Relaxed crystal structures

CdNiF6 (R-3), relaxed in r2SCAN+U:
{"group": "R-3", "cell": {"a": 6.997, "c": 6.168}, "sites": [["Cd", "3a", 0, 0, 0], ["Ni", "3b", 0, 0, 0.5], ["F", "18f", 0.2244, 0.157, 0.3229]]}

LaGaF6 (R-3), no spin, relaxed in r2SCAN+U:
{"group": "R-3", "cell": {"a": 6.925, "c": 6.783}, "sites": [["La", "3a", 0, 0, 0], ["Ga", "3b", 0, 0, 0.5], ["F", "18f", 0.0727, 0.238, 0.6751]]}

NiThF6 (R-3), relaxed in r2SCAN+U:
{"group": "R-3", "cell": {"a": 6.692, "c": 6.824}, "sites": [["Th", "3a", 0, 0, 0], ["Ni", "3b", 0, 0, 0.5], ["F", "18f", 0.242, 0.1868, 0.3055]]}
